Relaxed structures from a DFT study of the ligand transfer F* + HCl → Cl* + HF, which hands Cl to a top Zn atom (originally bonded to 4 F and 1 O) on fluorinated wurtzite ZnO(10-10), with 11.9 F per nm²

They can include metastable forms and reference structures, such as a clean host or a free molecule. Learned potentials proposed many of the starting structures, and made any amorphous part.

A slab (F32O48Zn64), relaxed in r2SCAN+rVV10 with the first 72 atoms held:
144
Lattice="12.232 0 0 -5.4269 10.9622 0 0 0 27.5" pbc="T T F"
F 7.604 2.604 6
F 3.189 5.344 6
F -1.225 8.085 6
F 6.592 10.825 6
F 5.708 0.108 6.566
F 1.293 2.848 6.566
F 9.11 5.589 6.566
F 4.696 8.329 6.566
Zn 0.763 1.065 7.164
Zn 8.58 3.806 7.164
Zn 4.166 6.546 7.164
Zn -0.249 9.287 7.164
Zn 6.806 1.475 7.353
Zn 2.391 4.216 7.353
Zn -2.023 6.957 7.353
Zn 5.794 9.697 7.353
O 2.419 0.333 7.753
O 10.237 3.073 7.753
O 5.822 5.814 7.753
O 1.407 8.554 7.753
F 8.484 0.379 7.923
F 4.069 3.119 7.923
F -0.345 5.86 7.923
F 7.472 8.6 7.923
O 11.643 0.29 8.563
Zn 10.093 1.431 8.645
O 7.228 3.031 8.563
Zn 5.678 4.171 8.645
O 2.813 5.771 8.563
Zn 1.264 6.912 8.645
O -1.601 8.512 8.563
Zn -3.151 9.652 8.645
Zn 3.641 1.34 8.679
Zn -0.774 4.081 8.679
Zn 7.043 6.822 8.679
Zn 2.629 9.562 8.679
F 5.519 0.695 8.988
F 1.105 3.436 8.988
F 8.922 6.176 8.988
F 4.507 8.917 8.988
Zn 12.2 0.006 10.413
Zn 7.785 2.747 10.413
Zn 3.371 5.487 10.413
Zn -1.044 8.228 10.413
O 9.46 1.704 10.505
O 5.045 4.444 10.505
O 0.63 7.185 10.505
O -3.784 9.925 10.505
O 3.331 1.725 10.573
O -1.083 4.466 10.573
O 6.734 7.206 10.573
O 2.319 9.947 10.573
Zn 6.114 0.017 10.766
Zn 1.699 2.757 10.766
Zn -2.716 5.498 10.766
Zn 5.102 8.238 10.766
Zn 9.171 0.023 11.44
Zn 10.832 2.724 11.447
Zn 4.756 2.763 11.44
Zn 0.342 5.504 11.44
Zn 6.417 5.465 11.447
Zn -4.073 8.244 11.44
Zn 2.002 8.205 11.447
Zn -2.412 10.946 11.447
O 0.27 1.677 11.48
O 6.446 1.766 11.519
O 8.087 4.417 11.48
O 2.031 4.507 11.519
O -2.384 7.247 11.519
O 3.673 7.158 11.48
O -0.742 9.898 11.48
O 5.433 9.988 11.519
O 2.482 0.295 13.343
O 8.665 0.389 13.307
Zn 0.797 1.326 13.348
O 10.298 3.035 13.341
O 4.251 3.131 13.308
Zn 8.613 4.067 13.347
O 5.884 5.775 13.343
O -0.164 5.87 13.307
Zn 4.2 6.807 13.348
O 1.47 8.516 13.341
O 7.654 8.611 13.308
Zn -0.214 9.548 13.347
Zn 6.988 1.409 13.376
Zn 2.572 4.149 13.376
Zn -1.842 6.89 13.375
Zn 5.976 9.63 13.376
Zn -0.499 4.118 14.05
Zn 2.904 9.599 14.05
Zn 3.915 1.379 14.05
Zn 7.318 6.859 14.051
O 5.551 0.34 14.209
O 1.137 3.08 14.212
O 8.954 5.821 14.21
O 4.54 8.561 14.212
O 11.678 0.333 14.336
O 7.261 3.074 14.336
O 2.848 5.814 14.336
O -1.567 8.556 14.335
Zn 10 1.368 14.421
Zn 5.584 4.109 14.424
Zn 1.17 6.848 14.42
Zn -3.245 9.59 14.424
F 3.321 2.051 15.831
F -1.091 4.79 15.829
F 6.723 7.533 15.83
F 2.311 10.271 15.828
Zn 1.438 2.704 16.108
Zn 9.258 5.443 16.104
Zn 4.839 8.185 16.108
Zn 0.428 10.924 16.104
Zn 0.08 0.058 16.192
Zn 7.899 2.797 16.19
Zn 3.481 5.538 16.192
Zn -0.931 8.278 16.189
O 9.444 1.652 16.267
O 5.027 4.393 16.273
O 0.614 7.133 16.267
O -3.801 9.874 16.273
F 6.284 1.734 16.878
F 1.867 4.478 16.885
F -2.546 7.216 16.878
F 5.269 9.959 16.885
O 0.225 1.71 17.064
O 8.049 4.448 17.061
O 3.628 7.191 17.064
O -0.78 9.929 17.061
Zn 9.024 0.095 17.471
Zn 4.614 2.828 17.47
Zn 0.195 5.576 17.471
Zn 8.016 8.31 17.47
Zn 10.799 2.432 17.661
Zn 6.391 5.165 17.661
Zn 1.969 7.913 17.659
Zn -2.439 10.647 17.661
F 3.513 1.467 18.259
F -0.904 4.213 18.259
F 6.916 6.948 18.258
F 2.499 9.694 18.258
F 9.821 1.229 18.822
F 5.452 3.931 18.822
F 0.993 6.708 18.822
F -3.378 9.413 18.822

A slab (ClF32HO48Zn64), relaxed in r2SCAN+rVV10 with the first 72 atoms held:
146
Lattice="12.232 0 0 -5.4269 10.9622 0 0 0 27.5" pbc="T T F"
F 7.604 2.604 6
F 3.189 5.344 6
F -1.225 8.085 6
F 6.592 10.825 6
F 5.708 0.108 6.566
F 1.293 2.848 6.566
F 9.11 5.589 6.566
F 4.696 8.329 6.566
Zn 0.763 1.065 7.164
Zn 8.58 3.806 7.164
Zn 4.166 6.546 7.164
Zn -0.249 9.287 7.164
Zn 6.806 1.475 7.353
Zn 2.391 4.216 7.353
Zn -2.023 6.957 7.353
Zn 5.794 9.697 7.353
O 2.419 0.333 7.753
O 10.237 3.073 7.753
O 5.822 5.814 7.753
O 1.407 8.554 7.753
F 8.484 0.379 7.923
F 4.069 3.119 7.923
F -0.345 5.86 7.923
F 7.472 8.6 7.923
O 11.643 0.29 8.563
Zn 10.093 1.431 8.645
O 7.228 3.031 8.563
Zn 5.678 4.171 8.645
O 2.813 5.771 8.563
Zn 1.264 6.912 8.645
O -1.601 8.512 8.563
Zn -3.151 9.652 8.645
Zn 3.641 1.34 8.679
Zn -0.774 4.081 8.679
Zn 7.043 6.822 8.679
Zn 2.629 9.562 8.679
F 5.519 0.695 8.988
F 1.105 3.436 8.988
F 8.922 6.176 8.988
F 4.507 8.917 8.988
Zn 12.2 0.006 10.413
Zn 7.785 2.747 10.413
Zn 3.371 5.487 10.413
Zn -1.044 8.228 10.413
O 9.46 1.704 10.505
O 5.045 4.444 10.505
O 0.63 7.185 10.505
O -3.784 9.925 10.505
O 3.331 1.725 10.573
O -1.083 4.466 10.573
O 6.734 7.206 10.573
O 2.319 9.947 10.573
Zn 6.114 0.017 10.766
Zn 1.699 2.757 10.766
Zn -2.716 5.498 10.766
Zn 5.102 8.238 10.766
Zn 9.171 0.023 11.44
Zn 10.832 2.724 11.447
Zn 4.756 2.763 11.44
Zn 0.342 5.504 11.44
Zn 6.417 5.465 11.447
Zn -4.073 8.244 11.44
Zn 2.002 8.205 11.447
Zn -2.412 10.946 11.447
O 0.27 1.677 11.48
O 6.446 1.766 11.519
O 8.087 4.417 11.48
O 2.031 4.507 11.519
O -2.384 7.247 11.519
O 3.673 7.158 11.48
O -0.742 9.898 11.48
O 5.433 9.988 11.519
O 2.481 0.296 13.344
O 8.662 0.391 13.305
Zn 0.8 1.335 13.347
O 10.307 3.034 13.344
O 4.247 3.13 13.309
Zn 8.615 4.051 13.34
O 5.884 5.773 13.342
O -0.158 5.871 13.319
Zn 4.195 6.8 13.347
O 7.665 8.61 13.311
Zn -0.202 9.551 13.341
Zn 6.985 1.41 13.375
Zn 2.566 4.152 13.379
Zn -1.839 6.892 13.377
O 1.472 8.503 13.351
Zn 5.987 9.627 13.366
Zn 7.335 6.846 14.031
Zn 2.904 9.598 14.038
Zn 3.915 1.378 14.053
Zn -0.507 4.128 14.077
O 5.554 0.341 14.211
O 1.131 3.083 14.218
O 8.961 5.8 14.187
O 4.542 8.565 14.185
O 11.67 0.336 14.318
O 7.264 3.069 14.342
O 2.846 5.815 14.343
O -1.553 8.564 14.323
Zn 9.993 1.37 14.417
Zn 5.585 4.105 14.424
Zn -3.231 9.588 14.424
Zn 1.165 6.842 14.458
F 3.315 2.022 15.842
F 6.731 7.545 15.798
F 2.325 10.267 15.826
F -1.097 4.785 15.867
Zn 1.432 2.717 16.117
Zn 9.253 5.421 16.093
Zn 4.848 8.187 16.07
Zn 0.442 10.916 16.102
Zn 0.06 0.07 16.162
Zn 7.902 2.792 16.199
Zn 3.479 5.521 16.201
Zn -0.919 8.269 16.182
O 9.453 1.649 16.273
O 5.027 4.375 16.272
O 0.618 7.128 16.324
O -3.809 9.905 16.277
F -2.651 7.287 16.629
F 6.291 1.724 16.89
F 1.865 4.479 16.872
F 5.277 9.952 16.872
O 3.678 7.181 17.046
O 0.255 1.685 17.077
O 8.04 4.448 17.065
O -0.775 9.924 17.051
Zn 7.983 8.306 17.396
Zn 9.031 0.083 17.466
Zn 4.615 2.819 17.475
Zn 0.194 5.602 17.584
Zn -2.44 10.669 17.593
Zn 10.823 2.397 17.669
Zn 6.38 5.168 17.662
Zn 2.028 7.896 17.665
F 6.898 6.967 18.235
F 3.521 1.449 18.271
F -0.806 4.127 18.298
F 2.507 9.687 18.26
F 9.857 1.18 18.825
F 5.43 3.944 18.824
F 1.294 6.567 18.846
F -3.229 9.278 18.781
H -2.246 7.912 19.322
Cl -1.791 6.695 19.466

A slab (ClF32HO48Zn64), relaxed in r2SCAN+rVV10 with the first 72 atoms held:
146
Lattice="12.232 0 0 -5.4269 10.9622 0 0 0 27.5" pbc="T T F"
F 7.604 2.604 6
F 3.189 5.344 6
F -1.225 8.085 6
F 6.592 10.825 6
F 5.708 0.108 6.566
F 1.293 2.848 6.566
F 9.11 5.589 6.566
F 4.696 8.329 6.566
Zn 0.763 1.065 7.164
Zn 8.58 3.806 7.164
Zn 4.166 6.546 7.164
Zn -0.249 9.287 7.164
Zn 6.806 1.475 7.353
Zn 2.391 4.216 7.353
Zn -2.023 6.957 7.353
Zn 5.794 9.697 7.353
O 2.419 0.333 7.753
O 10.237 3.073 7.753
O 5.822 5.814 7.753
O 1.407 8.554 7.753
F 8.484 0.379 7.923
F 4.069 3.119 7.923
F -0.345 5.86 7.923
F 7.472 8.6 7.923
O 11.643 0.29 8.563
Zn 10.093 1.431 8.645
O 7.228 3.031 8.563
Zn 5.678 4.171 8.645
O 2.813 5.771 8.563
Zn 1.264 6.912 8.645
O -1.601 8.512 8.563
Zn -3.151 9.652 8.645
Zn 3.641 1.34 8.679
Zn -0.774 4.081 8.679
Zn 7.043 6.822 8.679
Zn 2.629 9.562 8.679
F 5.519 0.695 8.988
F 1.105 3.436 8.988
F 8.922 6.176 8.988
F 4.507 8.917 8.988
Zn 12.2 0.006 10.413
Zn 7.785 2.747 10.413
Zn 3.371 5.487 10.413
Zn -1.044 8.228 10.413
O 9.46 1.704 10.505
O 5.045 4.444 10.505
O 0.63 7.185 10.505
O -3.784 9.925 10.505
O 3.331 1.725 10.573
O -1.083 4.466 10.573
O 6.734 7.206 10.573
O 2.319 9.947 10.573
Zn 6.114 0.017 10.766
Zn 1.699 2.757 10.766
Zn -2.716 5.498 10.766
Zn 5.102 8.238 10.766
Zn 9.171 0.023 11.44
Zn 10.832 2.724 11.447
Zn 4.756 2.763 11.44
Zn 0.342 5.504 11.44
Zn 6.417 5.465 11.447
Zn -4.073 8.244 11.44
Zn 2.002 8.205 11.447
Zn -2.412 10.946 11.447
O 0.27 1.677 11.48
O 6.446 1.766 11.519
O 8.087 4.417 11.48
O 2.031 4.507 11.519
O -2.384 7.247 11.519
O 3.673 7.158 11.48
O -0.742 9.898 11.48
O 5.433 9.988 11.519
O 2.483 0.292 13.34
O 8.663 0.389 13.307
Zn 0.799 1.324 13.345
O 10.303 3.034 13.344
O 4.247 3.134 13.307
Zn 8.615 4.057 13.341
O 5.881 5.776 13.342
O -0.159 5.872 13.317
Zn 4.194 6.806 13.347
O 1.47 8.509 13.349
O 7.662 8.611 13.308
Zn -0.215 9.544 13.349
Zn 6.988 1.409 13.373
Zn 2.567 4.155 13.378
Zn -1.84 6.895 13.38
Zn 5.986 9.631 13.37
Zn 3.914 1.379 14.044
Zn 7.325 6.855 14.037
Zn 2.901 9.601 14.048
Zn -0.5 4.12 14.057
O 5.552 0.342 14.201
O 1.135 3.078 14.209
O 8.955 5.809 14.192
O 4.541 8.567 14.193
O 11.673 0.336 14.328
O 7.265 3.071 14.338
O 2.838 5.821 14.341
Zn 9.997 1.367 14.42
Zn 5.587 4.105 14.418
Zn 1.158 6.855 14.447
O -1.548 8.549 14.353
Zn -3.228 9.583 14.425
F 3.325 2.041 15.827
F -1.092 4.807 15.839
F 6.729 7.528 15.815
F 2.294 10.25 15.837
Zn 1.443 2.688 16.102
Zn 9.238 5.432 16.089
Zn 4.859 8.191 16.078
Zn 0.411 10.93 16.094
Zn 0.071 0.066 16.182
Zn 7.893 2.79 16.194
Zn 3.501 5.522 16.183
Zn -0.96 8.278 16.247
O 9.439 1.643 16.268
O 5.042 4.377 16.27
O 0.61 7.145 16.322
O -3.813 9.891 16.254
F -2.65 7.257 16.745
F 1.876 4.468 16.85
F 6.285 1.728 16.89
F 5.266 9.958 16.881
O 3.672 7.179 17.037
O 0.219 1.713 17.061
O 8.055 4.436 17.075
O -0.817 9.963 17.051
Zn 9.021 0.087 17.47
Zn 4.613 2.826 17.478
Zn 0.217 5.555 17.472
Zn 7.973 8.336 17.452
Zn 2.021 7.907 17.616
Zn 10.795 2.427 17.665
Zn 6.395 5.164 17.666
Zn -2.472 10.664 17.668
F 6.903 6.953 18.25
F 3.486 1.488 18.264
F -0.862 4.195 18.274
F 2.511 9.67 18.268
F 9.815 1.222 18.823
F 5.435 3.946 18.826
F 1.307 6.516 18.828
F -3.516 9.5 18.814
Cl -1.319 7.52 19.542
H -0.087 7.097 19.633

A slab (ClF32HO48Zn64), relaxed in r2SCAN+rVV10 with the first 72 atoms held:
146
Lattice="12.232 0 0 -5.4269 10.9622 0 0 0 27.5" pbc="T T F"
F 7.604 2.604 6
F 3.189 5.344 6
F -1.225 8.085 6
F 6.592 10.825 6
F 5.708 0.108 6.566
F 1.293 2.848 6.566
F 9.11 5.589 6.566
F 4.696 8.329 6.566
Zn 0.763 1.065 7.164
Zn 8.58 3.806 7.164
Zn 4.166 6.546 7.164
Zn -0.249 9.287 7.164
Zn 6.806 1.475 7.353
Zn 2.391 4.216 7.353
Zn -2.023 6.957 7.353
Zn 5.794 9.697 7.353
O 2.419 0.333 7.753
O 10.237 3.073 7.753
O 5.822 5.814 7.753
O 1.407 8.554 7.753
F 8.484 0.379 7.923
F 4.069 3.119 7.923
F -0.345 5.86 7.923
F 7.472 8.6 7.923
O 11.643 0.29 8.563
Zn 10.093 1.431 8.645
O 7.228 3.031 8.563
Zn 5.678 4.171 8.645
O 2.813 5.771 8.563
Zn 1.264 6.912 8.645
O -1.601 8.512 8.563
Zn -3.151 9.652 8.645
Zn 3.641 1.34 8.679
Zn -0.774 4.081 8.679
Zn 7.043 6.822 8.679
Zn 2.629 9.562 8.679
F 5.519 0.695 8.988
F 1.105 3.436 8.988
F 8.922 6.176 8.988
F 4.507 8.917 8.988
Zn 12.2 0.006 10.413
Zn 7.785 2.747 10.413
Zn 3.371 5.487 10.413
Zn -1.044 8.228 10.413
O 9.46 1.704 10.505
O 5.045 4.444 10.505
O 0.63 7.185 10.505
O -3.784 9.925 10.505
O 3.331 1.725 10.573
O -1.083 4.466 10.573
O 6.734 7.206 10.573
O 2.319 9.947 10.573
Zn 6.114 0.017 10.766
Zn 1.699 2.757 10.766
Zn -2.716 5.498 10.766
Zn 5.102 8.238 10.766
Zn 9.171 0.023 11.44
Zn 10.832 2.724 11.447
Zn 4.756 2.763 11.44
Zn 0.342 5.504 11.44
Zn 6.417 5.465 11.447
Zn -4.073 8.244 11.44
Zn 2.002 8.205 11.447
Zn -2.412 10.946 11.447
O 0.27 1.677 11.48
O 6.446 1.766 11.519
O 8.087 4.417 11.48
O 2.031 4.507 11.519
O -2.384 7.247 11.519
O 3.673 7.158 11.48
O -0.742 9.898 11.48
O 5.433 9.988 11.519
O 2.485 0.291 13.343
O 8.665 0.39 13.307
Zn 0.797 1.312 13.338
O 10.294 3.033 13.338
O 4.251 3.127 13.311
Zn 8.609 4.067 13.349
O 5.89 5.772 13.346
O -0.161 5.874 13.305
Zn 4.213 6.817 13.343
O 1.468 8.515 13.344
O 7.649 8.612 13.307
Zn -0.217 9.547 13.349
Zn 6.982 1.406 13.376
Zn 2.575 4.152 13.375
Zn -1.843 6.885 13.374
Zn 5.978 9.642 13.382
Zn -0.501 4.12 14.035
Zn 2.9 9.599 14.05
Zn 3.912 1.379 14.063
Zn 7.324 6.857 14.052
O 5.548 0.338 14.217
O 1.129 3.069 14.183
O 8.956 5.817 14.214
O 4.543 8.571 14.211
O 7.258 3.071 14.337
O 2.861 5.823 14.316
O -1.572 8.553 14.331
O 11.684 0.341 14.363
Zn 9.997 1.368 14.417
Zn 5.579 4.106 14.433
Zn 1.177 6.841 14.428
Zn -3.248 9.586 14.421
F 3.302 2.049 15.841
F -1.091 4.773 15.812
F 6.725 7.54 15.828
F 2.322 10.288 15.829
Zn 1.413 2.699 16.069
Zn 9.272 5.428 16.112
Zn 4.843 8.196 16.108
Zn 0.43 10.923 16.113
Zn 0.093 0.081 16.222
Zn 7.888 2.791 16.191
Zn 3.488 5.549 16.177
Zn -0.928 8.25 16.174
O 9.452 1.661 16.27
O 5.014 4.383 16.283
O 0.618 7.12 16.274
O -3.801 9.875 16.27
F 1.801 4.529 16.695
F 6.273 1.738 16.882
F -2.558 7.215 16.873
F 5.287 9.965 16.891
O 0.269 1.725 17.139
O 8.041 4.446 17.055
O 3.627 7.2 17.053
O -0.749 9.888 17.065
Zn 9.036 0.094 17.473
Zn 4.589 2.833 17.507
Zn 0.217 5.558 17.511
Zn 8.001 8.301 17.462
Zn 10.79 2.448 17.641
Zn 1.965 7.922 17.645
Zn -2.416 10.586 17.645
Zn 6.385 5.159 17.662
F -0.993 4.246 18.235
F 3.566 1.386 18.254
F 6.897 6.945 18.256
F 2.509 9.697 18.257
F 9.872 1.207 18.818
F 5.446 3.941 18.837
F 1.022 6.715 18.832
F -3.416 9.416 18.82
H 1.477 2.527 19.089
Cl 1.918 3.622 19.605

A slab (ClF31O48Zn64), relaxed in r2SCAN+rVV10 with the first 72 atoms held:
144
Lattice="12.232 0 0 -5.4269 10.9622 0 0 0 27.5" pbc="T T F"
F 7.604 2.604 6
F 3.189 5.344 6
F -1.225 8.085 6
F 6.592 10.825 6
F 5.708 0.108 6.566
F 1.293 2.848 6.566
F 9.11 5.589 6.566
F 4.696 8.329 6.566
Zn 0.763 1.065 7.164
Zn 8.58 3.806 7.164
Zn 4.166 6.546 7.164
Zn -0.249 9.287 7.164
Zn 6.806 1.475 7.353
Zn 2.391 4.216 7.353
Zn -2.023 6.957 7.353
Zn 5.794 9.697 7.353
O 2.419 0.333 7.753
O 10.237 3.073 7.753
O 5.822 5.814 7.753
O 1.407 8.554 7.753
F 8.484 0.379 7.923
F 4.069 3.119 7.923
F -0.345 5.86 7.923
F 7.472 8.6 7.923
O 11.643 0.29 8.563
Zn 10.093 1.431 8.645
O 7.228 3.031 8.563
Zn 5.678 4.171 8.645
O 2.813 5.771 8.563
Zn 1.264 6.912 8.645
O -1.601 8.512 8.563
Zn -3.151 9.652 8.645
Zn 3.641 1.34 8.679
Zn -0.774 4.081 8.679
Zn 7.043 6.822 8.679
Zn 2.629 9.562 8.679
F 5.519 0.695 8.988
F 1.105 3.436 8.988
F 8.922 6.176 8.988
F 4.507 8.917 8.988
Zn 12.2 0.006 10.413
Zn 7.785 2.747 10.413
Zn 3.371 5.487 10.413
Zn -1.044 8.228 10.413
O 9.46 1.704 10.505
O 5.045 4.444 10.505
O 0.63 7.185 10.505
O -3.784 9.925 10.505
O 3.331 1.725 10.573
O -1.083 4.466 10.573
O 6.734 7.206 10.573
O 2.319 9.947 10.573
Zn 6.114 0.017 10.766
Zn 1.699 2.757 10.766
Zn -2.716 5.498 10.766
Zn 5.102 8.238 10.766
Zn 9.171 0.023 11.44
Zn 10.832 2.724 11.447
Zn 4.756 2.763 11.44
Zn 0.342 5.504 11.44
Zn 6.417 5.465 11.447
Zn -4.073 8.244 11.44
Zn 2.002 8.205 11.447
Zn -2.412 10.946 11.447
O 0.27 1.677 11.48
O 6.446 1.766 11.519
O 8.087 4.417 11.48
O 2.031 4.507 11.519
O -2.384 7.247 11.519
O 3.673 7.158 11.48
O -0.742 9.898 11.48
O 5.433 9.988 11.519
O 2.482 0.291 13.344
O 8.664 0.389 13.306
Zn 0.798 1.325 13.347
O 10.298 3.037 13.343
O 4.249 3.13 13.307
Zn 8.611 4.068 13.348
O 5.884 5.776 13.342
O -0.162 5.873 13.306
Zn 4.199 6.807 13.347
O 1.469 8.516 13.34
O 7.657 8.611 13.31
Zn -0.215 9.548 13.348
Zn 6.986 1.41 13.375
Zn 2.571 4.15 13.376
Zn -1.842 6.891 13.377
Zn 5.978 9.629 13.374
Zn 3.914 1.379 14.05
Zn -0.499 4.121 14.046
Zn 2.904 9.598 14.046
Zn 7.318 6.859 14.05
O 5.55 0.342 14.208
O 1.134 3.08 14.211
O 8.954 5.821 14.211
O 4.541 8.561 14.209
O 11.677 0.332 14.335
O 7.257 3.076 14.335
O 2.846 5.815 14.334
O -1.56 8.551 14.344
Zn 10 1.366 14.416
Zn 5.579 4.111 14.425
Zn 1.169 6.852 14.424
Zn -3.238 9.585 14.427
F 3.318 2.055 15.829
F -1.084 4.823 15.821
F 6.721 7.528 15.83
F 2.301 10.256 15.824
Zn 1.434 2.702 16.106
Zn 9.252 5.444 16.108
Zn 4.841 8.186 16.105
Zn 0.427 10.929 16.103
Zn 0.086 0.05 16.187
Zn 7.893 2.8 16.19
Zn 3.464 5.546 16.194
Zn -0.918 8.273 16.201
O 9.435 1.65 16.261
O 5.012 4.401 16.269
O 0.631 7.129 16.279
O -3.799 9.868 16.276
F 6.273 1.744 16.879
F 1.84 4.485 16.882
F -2.542 7.214 16.881
F 5.273 9.959 16.881
O 0.228 1.702 17.062
O 8.028 4.457 17.053
O 3.616 7.203 17.06
O -0.778 9.931 17.061
Zn 9.029 0.103 17.463
Zn 4.602 2.838 17.47
Zn 0.158 5.57 17.467
Zn 8.019 8.307 17.475
Zn 10.796 2.41 17.657
Zn 6.372 5.176 17.657
Zn 1.977 7.936 17.682
Zn -2.435 10.643 17.665
F -0.965 4.192 18.234
F 3.51 1.468 18.259
F 6.905 6.956 18.259
F 2.508 9.728 18.261
F 9.821 1.222 18.828
F 5.403 3.968 18.824
F -3.373 9.409 18.826
Cl 0.813 6.808 19.283
